Relaxed structures from a DFT study of interstitial C at the Σ3 (112)[1-10] symmetric tilt grain boundary in CsCl-type NiAl

They can include metastable forms and reference structures, such as a clean host or a free molecule. Learned potentials proposed many of the starting structures, and made any amorphous part.

A bicrystal and its third vector (88 Al, 1 C and 88 Ni atoms), relaxed in r2SCAN:
177
Lattice="8.0999 4.9602 0.0006 -8.0999 4.9602 0.0006 0 0.003 26.036" pbc="T T T"
Al -1.013 0.851 -0.001
Ni -5.064 3.337 -0.001
Ni -1.013 3.34 -0.001
Ni 3.038 3.337 0
Al -5.064 5.812 0
Al -1.012 5.811 0
Al 3.038 5.813 0
Ni -1.012 8.296 0
Al -3.038 2.503 1.304
Al 1.012 2.503 1.305
Ni -7.089 4.95 1.263
Ni -3.039 4.951 1.261
Ni 1.013 4.951 1.262
Ni 5.064 4.95 1.263
Al -3.038 7.464 1.307
Al 1.013 7.464 1.307
Ni -1.013 1.663 2.351
Al -5.063 4.158 2.386
Al -1.013 4.154 2.381
Al 3.038 4.158 2.386
Ni -5.065 6.628 2.355
Ni -1.013 6.624 2.352
Ni 3.039 6.628 2.354
Al -1.012 9.116 2.389
Al 1.009 0.846 3.566
Ni -3.036 3.345 3.579
Ni 1.011 3.344 3.581
Ni 5.059 3.342 3.588
Al -3.041 5.807 3.561
Al 1.014 5.806 3.561
Al 5.064 5.806 3.567
Ni 1.015 8.302 3.589
Al -1.013 2.497 4.725
Al 3.033 2.504 4.732
Ni -5.064 4.991 4.741
Ni -1.013 4.985 4.725
Ni 3.037 4.991 4.741
Al -1.013 7.458 4.724
Al 3.041 7.464 4.731
Ni 7.087 4.977 4.751
Ni 1.011 1.679 5.898
Al -3.036 4.152 5.909
Al 1.01 4.152 5.91
Al 5.056 4.154 5.918
Ni -3.04 6.642 5.885
Ni 1.014 6.642 5.885
Ni 5.063 6.64 5.898
Al 1.018 9.114 5.919
Al -1.013 0.826 7.074
Ni -5.055 3.305 7.104
Ni -1.013 3.289 7.089
Ni 3.03 3.305 7.106
Al -5.062 5.793 7.077
Al -1.013 5.786 7.058
Al 3.036 5.793 7.077
Ni -1.013 8.262 7.08
Ni -3.032 4.959 8.235
Ni 1.007 4.959 8.236
Al -3.033 2.48 8.263
Al 1.007 2.48 8.264
Ni -7.08 4.955 8.255
Ni 5.054 4.956 8.256
Al -3.04 7.443 8.255
Al 1.015 7.443 8.255
Ni -1.014 1.616 9.415
Al -5.051 4.144 9.428
Al -1.013 4.118 9.399
Al 3.027 4.144 9.43
Ni -5.075 6.615 9.417
Ni -1.013 6.597 9.377
Ni 3.048 6.615 9.417
Al -1.013 9.098 9.404
Al 1.017 0.823 10.618
Ni -3.036 3.309 10.641
Ni 1.012 3.309 10.642
Ni 5.045 3.326 10.623
Al -3.041 5.784 10.58
Al 1.015 5.783 10.58
Al 5.057 5.782 10.618
Ni 1.031 8.287 10.623
Al -1.012 7.536 11.611
Al -1.013 2.441 11.7
Al 3.041 2.472 11.702
Ni -1.015 4.881 11.719
Ni -5.05 4.989 11.744
Ni 3.025 4.989 11.745
Ni 7.088 4.983 11.742
Al 3.033 7.432 11.703
Ni 1.015 1.617 13.018
Al -3.08 4.065 13.016
Al 1.053 4.065 13.018
Al 5.043 4.121 13.017
C -1.012 6.194 13.018
Ni -3.076 6.561 13.02
Ni 1.048 6.56 13.017
Ni 5.056 6.577 13.018
Al 1.032 9.081 13.018
Al -1.014 2.438 14.334
Al 3.039 2.469 14.333
Ni -1.014 4.878 14.315
Ni -5.051 4.986 14.292
Ni 3.024 4.986 14.292
Ni 7.087 4.98 14.294
Al 3.032 7.429 14.333
Al -1.012 7.534 14.425
Al 1.017 0.82 15.418
Ni -3.037 3.307 15.392
Ni 1.01 3.306 15.393
Ni 5.043 3.324 15.411
Al 5.057 5.78 15.418
Ni 1.029 8.285 15.413
Al -3.042 5.781 15.455
Al 1.015 5.781 15.455
Ni -1.014 1.614 16.62
Al -5.052 4.141 16.606
Al -1.013 4.116 16.635
Al 3.025 4.141 16.607
Ni -5.075 6.612 16.62
Ni 3.047 6.611 16.619
Al -1.013 9.095 16.632
Ni -1.014 6.595 16.66
Al -3.033 2.477 17.771
Al 1.006 2.478 17.772
Ni -7.08 4.953 17.779
Ni -3.032 4.956 17.799
Ni 1.006 4.957 17.801
Ni 5.054 4.953 17.779
Al -3.041 7.44 17.781
Al 1.014 7.44 17.781
Ni -5.055 3.301 18.93
Ni -1.013 3.286 18.945
Ni 3.029 3.302 18.931
Al -1.013 0.823 18.961
Al -5.062 5.79 18.959
Al -1.013 5.784 18.978
Al 3.035 5.79 18.959
Ni -1.013 8.259 18.955
Ni 1.011 1.676 20.138
Al -3.036 4.148 20.125
Al 1.01 4.149 20.126
Al 5.056 4.151 20.117
Ni -3.04 6.638 20.15
Ni 5.062 6.637 20.138
Al 1.018 9.111 20.117
Ni 1.014 6.639 20.151
Al -1.013 2.494 21.309
Al 3.033 2.501 21.304
Ni -5.064 4.988 21.295
Ni -1.014 4.981 21.31
Ni 3.037 4.988 21.296
Ni 7.087 4.974 21.284
Al -1.013 7.455 21.311
Al 3.041 7.461 21.304
Ni 5.059 3.338 22.447
Ni 1.015 8.298 22.448
Al 1.009 0.842 22.469
Ni -3.036 3.341 22.455
Ni 1.011 3.34 22.456
Al -3.041 5.803 22.475
Al 1.014 5.802 22.475
Al 5.065 5.802 22.469
Al -5.063 4.155 23.648
Al 3.037 4.155 23.649
Al -1.013 9.113 23.646
Ni -1.013 1.661 23.682
Al -1.013 4.151 23.653
Ni -5.065 6.625 23.68
Ni -1.012 6.621 23.681
Ni 3.039 6.625 23.679
Al -3.038 2.497 24.73
Al 1.012 2.497 24.731
Al -3.039 7.458 24.729
Al 1.014 7.458 24.729
Ni -7.089 4.945 24.773
Ni -3.039 4.945 24.775
Ni 1.013 4.945 24.776
Ni 5.064 4.945 24.773

A bicrystal and its third vector (88 Al and 88 Ni atoms), relaxed in r2SCAN:
176
Lattice="8.0999 4.9602 0 -8.0999 4.9602 0 0 0 25.9679" pbc="T T T"
Al -1.012 0.847 0
Ni -5.062 3.333 0
Ni -1.012 3.333 0
Ni 3.037 3.333 0
Al -5.062 5.807 0
Al -1.012 5.807 0
Al 3.037 5.807 0
Ni -1.012 8.293 0
Al -3.037 2.491 1.306
Al 1.012 2.491 1.306
Ni -7.087 4.938 1.262
Ni -3.037 4.938 1.262
Ni 1.012 4.938 1.262
Ni 5.062 4.938 1.262
Al -3.037 7.451 1.306
Al 1.012 7.451 1.306
Ni -1.012 1.657 2.354
Al -5.062 4.147 2.385
Al -1.012 4.147 2.385
Al 3.037 4.147 2.385
Ni -5.062 6.617 2.354
Ni -1.012 6.617 2.354
Ni 3.037 6.617 2.354
Al -1.012 9.107 2.385
Al 1.012 0.837 3.562
Ni -3.037 3.334 3.583
Ni 1.012 3.334 3.583
Ni 5.062 3.334 3.583
Al -3.037 5.797 3.562
Al 1.012 5.797 3.562
Al 5.062 5.797 3.562
Ni 1.012 8.295 3.583
Al -1.012 2.493 4.728
Al 3.037 2.493 4.728
Ni -5.062 4.979 4.737
Ni -1.012 4.979 4.737
Ni 3.037 4.979 4.737
Ni 7.087 4.979 4.737
Al -1.012 7.453 4.728
Al 3.037 7.453 4.728
Ni 1.012 1.674 5.884
Al -3.037 4.144 5.914
Al 1.012 4.144 5.914
Al 5.062 4.144 5.914
Ni -3.037 6.634 5.884
Ni 1.012 6.634 5.884
Ni 5.062 6.634 5.884
Al 1.012 9.105 5.914
Al -1.012 0.816 7.07
Ni -5.062 3.287 7.1
Ni -1.012 3.287 7.1
Ni 3.037 3.287 7.1
Al -5.062 5.776 7.07
Al -1.012 5.776 7.07
Al 3.037 5.776 7.07
Ni -1.012 8.247 7.1
Ni -7.087 4.942 8.247
Ni -3.037 4.942 8.247
Ni 1.012 4.942 8.247
Ni 5.062 4.942 8.247
Al -3.037 2.467 8.256
Al 1.012 2.467 8.256
Al -3.037 7.427 8.256
Al 1.012 7.427 8.256
Ni -1.012 1.626 9.401
Al -5.062 4.123 9.422
Al -1.012 4.123 9.422
Al 3.037 4.123 9.422
Ni -5.062 6.586 9.401
Ni -1.012 6.586 9.401
Ni 3.037 6.586 9.401
Al -1.012 9.083 9.422
Al 1.012 0.813 10.599
Ni -3.037 3.304 10.63
Ni 1.012 3.304 10.63
Ni 5.062 3.304 10.63
Al -3.037 5.773 10.599
Al 1.012 5.773 10.599
Al 5.062 5.773 10.599
Ni 1.012 8.264 10.63
Al -1.012 2.469 11.678
Al 3.037 2.469 11.678
Ni -5.062 4.983 11.722
Ni -1.012 4.983 11.722
Ni 3.037 4.983 11.722
Ni 7.087 4.983 11.722
Al -1.012 7.429 11.678
Al 3.037 7.429 11.678
Ni 1.012 1.627 12.984
Al -3.037 4.113 12.984
Al 1.012 4.113 12.984
Al 5.062 4.113 12.984
Ni -3.037 6.588 12.984
Ni 1.012 6.588 12.984
Ni 5.062 6.588 12.984
Al 1.012 9.073 12.984
Ni -5.062 4.983 14.246
Ni -1.012 4.983 14.246
Ni 3.037 4.983 14.246
Ni 7.087 4.983 14.246
Al -1.012 2.469 14.29
Al 3.037 2.469 14.29
Al -1.012 7.429 14.29
Al 3.037 7.429 14.29
Ni -3.037 3.304 15.338
Ni 1.012 3.304 15.338
Ni 5.062 3.304 15.338
Ni 1.012 8.264 15.338
Al 1.012 0.813 15.369
Al -3.037 5.773 15.369
Al 1.012 5.773 15.369
Al 5.062 5.773 15.369
Al -5.062 4.123 16.546
Al -1.012 4.123 16.546
Al 3.037 4.123 16.546
Al -1.012 9.083 16.546
Ni -1.012 1.626 16.567
Ni -5.062 6.586 16.567
Ni -1.012 6.586 16.567
Ni 3.037 6.586 16.567
Al -3.037 2.467 17.712
Al 1.012 2.467 17.712
Ni -7.087 4.942 17.721
Ni -3.037 4.942 17.721
Ni 1.012 4.942 17.721
Ni 5.062 4.942 17.721
Al -3.037 7.427 17.712
Al 1.012 7.427 17.712
Al -1.012 0.816 18.898
Ni -5.062 3.287 18.868
Ni -1.012 3.287 18.868
Ni 3.037 3.287 18.868
Al -5.062 5.776 18.898
Al -1.012 5.776 18.898
Al 3.037 5.776 18.898
Ni -1.012 8.247 18.868
Ni 1.012 1.674 20.084
Al -3.037 4.144 20.054
Al 1.012 4.144 20.054
Al 5.062 4.144 20.054
Ni -3.037 6.634 20.084
Ni 1.012 6.634 20.084
Ni 5.062 6.634 20.084
Al 1.012 9.105 20.054
Al -1.012 2.493 21.24
Al 3.037 2.493 21.24
Ni -5.062 4.979 21.231
Ni -1.012 4.979 21.231
Ni 3.037 4.979 21.231
Ni 7.087 4.979 21.231
Al -1.012 7.453 21.24
Al 3.037 7.453 21.24
Al 1.012 0.837 22.406
Ni -3.037 3.334 22.385
Ni 1.012 3.334 22.385
Ni 5.062 3.334 22.385
Al -3.037 5.797 22.406
Al 1.012 5.797 22.406
Al 5.062 5.797 22.406
Ni 1.012 8.295 22.385
Ni -1.012 1.657 23.614
Al -5.062 4.147 23.583
Al -1.012 4.147 23.583
Al 3.037 4.147 23.583
Ni -5.062 6.617 23.614
Ni -1.012 6.617 23.614
Ni 3.037 6.617 23.614
Al -1.012 9.107 23.583
Al -3.037 2.491 24.662
Al 1.012 2.491 24.662
Ni -7.087 4.938 24.706
Ni -3.037 4.938 24.706
Ni 1.012 4.938 24.706
Ni 5.062 4.938 24.706
Al -3.037 7.451 24.662
Al 1.012 7.451 24.662

A bicrystal and its third vector (44 Al, 1 C and 44 Ni atoms), relaxed in r2SCAN:
89
Lattice="4.05 4.9602 0.0003 -4.05 4.9602 0.0001 0.0007 0.001 26.0907" pbc="T T T"
Ni -1.013 3.329 0.001
Al -1.013 5.802 0.002
Al 3.037 5.803 0.002
Ni -1.013 8.286 0.001
Al 1.012 2.491 1.309
Ni -3.038 4.939 1.262
Ni 1.013 4.939 1.263
Al 1.013 7.451 1.309
Ni -1.013 1.655 2.352
Al -1.013 4.144 2.386
Al 3.037 4.145 2.39
Ni -1.013 6.615 2.356
Ni 1.011 3.332 3.585
Al -3.041 5.795 3.565
Al 1.015 5.795 3.565
Ni 1.013 8.292 3.585
Al -1.013 2.49 4.728
Ni -1.013 4.981 4.731
Ni 3.037 4.971 4.748
Al -1.013 7.451 4.727
Ni 1.011 1.671 5.896
Al -3.034 4.144 5.913
Al 1.009 4.145 5.913
Ni 1.013 6.631 5.896
Ni -1.012 3.293 7.092
Al -1.013 5.787 7.068
Al 3.037 5.787 7.073
Ni -1.012 8.262 7.084
Ni -3.032 4.958 8.243
Ni 1.007 4.958 8.244
Al 1.012 2.482 8.257
Al 1.013 7.442 8.257
Ni -1.012 1.627 9.417
Al -1.013 4.128 9.404
Al 3.037 4.143 9.406
Ni -1.012 6.616 9.393
Ni 1 3.323 10.629
Al -3.041 5.784 10.593
Al 1.017 5.784 10.594
Ni 1.026 8.284 10.629
Al -1.012 7.525 11.624
Al -1.012 2.439 11.72
Ni -1.013 4.882 11.74
Ni 3.038 4.98 11.758
Ni 0.996 1.59 13.045
Al -3.066 4.069 13.047
Al 1.043 4.069 13.047
C -1.011 6.196 13.047
Ni 1.034 6.549 13.048
Ni 3.039 4.98 14.336
Al -1.011 2.439 14.373
Ni -1.009 4.882 14.354
Al -1.012 7.525 14.47
Ni 1.001 3.323 15.465
Al -3.04 5.783 15.5
Al 1.018 5.784 15.501
Ni 1.027 8.283 15.464
Ni -1.011 1.627 16.676
Al -1.011 4.128 16.689
Al 3.039 4.143 16.687
Ni -1.012 6.616 16.7
Al 1.013 2.481 17.836
Ni -3.031 4.957 17.849
Ni 1.008 4.958 17.85
Al 1.014 7.441 17.836
Ni -1.012 3.292 19.001
Al -1.012 5.787 19.026
Al 3.039 5.786 19.02
Ni -1.012 8.262 19.01
Ni 1.013 1.67 20.197
Al -3.033 4.144 20.18
Al 1.01 4.144 20.18
Ni 1.014 6.63 20.197
Ni 3.038 4.97 21.345
Al -1.011 2.49 21.365
Ni -1.011 4.981 21.362
Al -1.011 7.45 21.366
Ni 1.013 3.331 22.509
Al -3.04 5.795 22.528
Al 1.017 5.795 22.528
Ni 1.015 8.291 22.509
Ni -1.011 1.655 23.741
Al -1.011 4.144 23.707
Al 3.039 4.145 23.704
Ni -1.011 6.615 23.738
Al 1.013 2.491 24.785
Ni -3.037 4.939 24.831
Ni 1.015 4.939 24.831
Al 1.014 7.451 24.785

A bicrystal and its third vector (44 Al and 44 Ni atoms), relaxed in r2SCAN:
88
Lattice="4.05 4.9602 0 -4.05 4.9602 0 0 0 25.9508" pbc="T T T"
Ni -1.012 3.319 0
Al -1.012 5.795 0
Al 3.037 5.795 0
Ni -1.012 8.279 0
Al 1.012 2.48 1.306
Ni -3.037 4.926 1.26
Ni 1.012 4.926 1.26
Al 1.012 7.44 1.306
Ni -1.012 1.647 2.353
Al -1.012 4.137 2.384
Al 3.037 4.137 2.384
Ni -1.012 6.607 2.353
Ni 1.012 3.325 3.582
Al -3.037 5.788 3.561
Al 1.012 5.788 3.561
Ni 1.012 8.285 3.582
Al -1.012 2.487 4.726
Ni -1.012 4.972 4.734
Ni 3.037 4.972 4.734
Al -1.012 7.447 4.726
Ni 1.012 1.671 5.881
Al -3.037 4.142 5.911
Al 1.012 4.142 5.911
Ni 1.012 6.631 5.881
Ni -1.012 3.289 7.094
Al -1.012 5.778 7.065
Al 3.037 5.778 7.065
Ni -1.012 8.249 7.094
Al 1.012 2.473 8.25
Ni -3.037 4.949 8.241
Ni 1.012 4.949 8.241
Al 1.012 7.434 8.25
Ni -1.012 1.635 9.394
Al -1.012 4.132 9.415
Al 3.037 4.132 9.415
Ni -1.012 6.595 9.394
Ni 1.012 3.314 10.622
Al -3.037 5.784 10.591
Al 1.012 5.784 10.591
Ni 1.012 8.274 10.622
Al -1.012 2.48 11.67
Ni -1.012 4.995 11.715
Ni 3.037 4.995 11.715
Al -1.012 7.44 11.67
Ni 1.012 1.641 12.975
Al -3.037 4.126 12.975
Al 1.012 4.126 12.975
Ni 1.012 6.601 12.975
Ni -1.012 4.995 14.236
Ni 3.037 4.995 14.236
Al -1.012 2.48 14.281
Al -1.012 7.44 14.281
Ni 1.012 3.314 15.329
Ni 1.012 8.274 15.329
Al -3.037 5.784 15.359
Al 1.012 5.784 15.359
Al -1.012 4.132 16.536
Al 3.037 4.132 16.536
Ni -1.012 1.635 16.557
Ni -1.012 6.595 16.557
Al 1.012 2.473 17.701
Ni -3.037 4.949 17.709
Ni 1.012 4.949 17.709
Al 1.012 7.434 17.701
Ni -1.012 3.289 18.857
Al -1.012 5.778 18.886
Al 3.037 5.778 18.886
Ni -1.012 8.249 18.857
Al -3.037 4.142 20.04
Al 1.012 4.142 20.04
Ni 1.012 1.671 20.07
Ni 1.012 6.631 20.07
Al -1.012 2.487 21.225
Ni -1.012 4.972 21.217
Ni 3.037 4.972 21.217
Al -1.012 7.447 21.225
Ni 1.012 3.325 22.369
Al -3.037 5.788 22.39
Al 1.012 5.788 22.39
Ni 1.012 8.285 22.369
Ni -1.012 1.647 23.598
Al -1.012 4.137 23.567
Al 3.037 4.137 23.567
Ni -1.012 6.607 23.598
Al 1.012 2.48 24.645
Al 1.012 7.44 24.645
Ni -3.037 4.926 24.691
Ni 1.012 4.926 24.691

A bicrystal and its third vector (22 Al, 1 C and 22 Ni atoms), relaxed in r2SCAN:
45
Lattice="4.05 0 0 0 4.9602 0.0001 0.0001 0.0005 26.2254" pbc="T T T"
Al 3.043 0.856 0
Ni 3.044 3.341 0
Al 1.018 2.504 1.307
Ni 1.017 4.952 1.26
Ni 3.044 1.667 2.354
Al 3.043 4.157 2.387
Al 1.018 0.845 3.564
Ni 1.019 3.342 3.583
Ni 3.042 0.019 4.744
Al 3.045 2.495 4.726
Ni 1.02 1.671 5.899
Al 1.019 4.146 5.912
Al 3.046 0.829 7.072
Ni 3.045 3.301 7.086
Ni 1.025 4.951 8.248
Al 1.014 2.481 8.259
Ni 3.028 1.646 9.399
Al 3.045 4.134 9.404
Al 1.036 0.82 10.576
Ni 1.005 3.33 10.651
Al 3.013 2.489 11.647
Ni 3.163 4.866 11.79
C 2.743 1.168 13.113
Ni 0.792 1.596 13.113
Al 1.087 4.061 13.113
Ni 3.163 4.866 14.436
Al 3.013 2.489 14.578
Al 1.036 0.82 15.65
Ni 1.005 3.331 15.575
Ni 3.028 1.647 16.827
Al 3.045 4.134 16.821
Al 1.014 2.481 17.967
Ni 1.025 4.952 17.978
Ni 3.045 3.301 19.14
Al 3.047 0.829 19.154
Ni 1.02 1.671 20.327
Al 1.019 4.146 20.314
Ni 3.042 0.019 21.482
Al 3.045 2.495 21.499
Ni 1.019 3.342 22.643
Al 1.018 0.845 22.662
Al 3.043 4.157 23.839
Ni 3.044 1.668 23.872
Al 1.019 2.504 24.919
Ni 1.017 4.952 24.966

A bicrystal and its third vector (NiAl), relaxed in r2SCAN:
{"group": "Pmmn", "origin": 2, "cell": {"a": 4.05, "b": 25.951, "c": 4.96}, "sites": [["Al", "2b", 0.25, 0.75, 0.8318], ["Al", "4e", 0.25, 0.0222, 0.8351], ["Al", "4e", 0.25, 0.1128, 0.167], ["Al", "4e", 0.25, 0.1997, 0.5], ["Al", "4e", 0.25, 0.5679, 0.4987], ["Al", "4e", 0.25, 0.6581, 0.166], ["Ni", "2b", 0.25, 0.75, 0.3308], ["Ni", "4e", 0.25, 0.0234, 0.3369], ["Ni", "4e", 0.25, 0.112, 0.6704], ["Ni", "4e", 0.25, 0.2014, 0.9931], ["Ni", "4e", 0.25, 0.5676, 0.9977], ["Ni", "4e", 0.25, 0.6593, 0.6681]]}
